Relaxed crystal structures

Ga2SiTe (P-3m1), relaxed in r2SCAN+rVV10:
{"group": "P-3m1", "cell": {"a": 4.095, "c": 14.379}, "sites": [["Ga", "2c", 0, 0, 0.109], ["Si", "2d", "1/3", "2/3", 0.1209], ["Ga", "2d", "1/3", "2/3", 0.2898], ["Te", "2d", "1/3", "2/3", 0.622]]}

Ga2SiTe (P-3m1), relaxed in r2SCAN+rVV10:
{"group": "P-3m1", "cell": {"a": 4.101, "c": 14.018}, "sites": [["Ga", "2d", "1/3", "2/3", 0.9118], ["Si", "2d", "1/3", "2/3", 0.1154], ["Ga", "2d", "1/3", "2/3", 0.2869], ["Te", "2d", "1/3", "2/3", 0.6234]]}
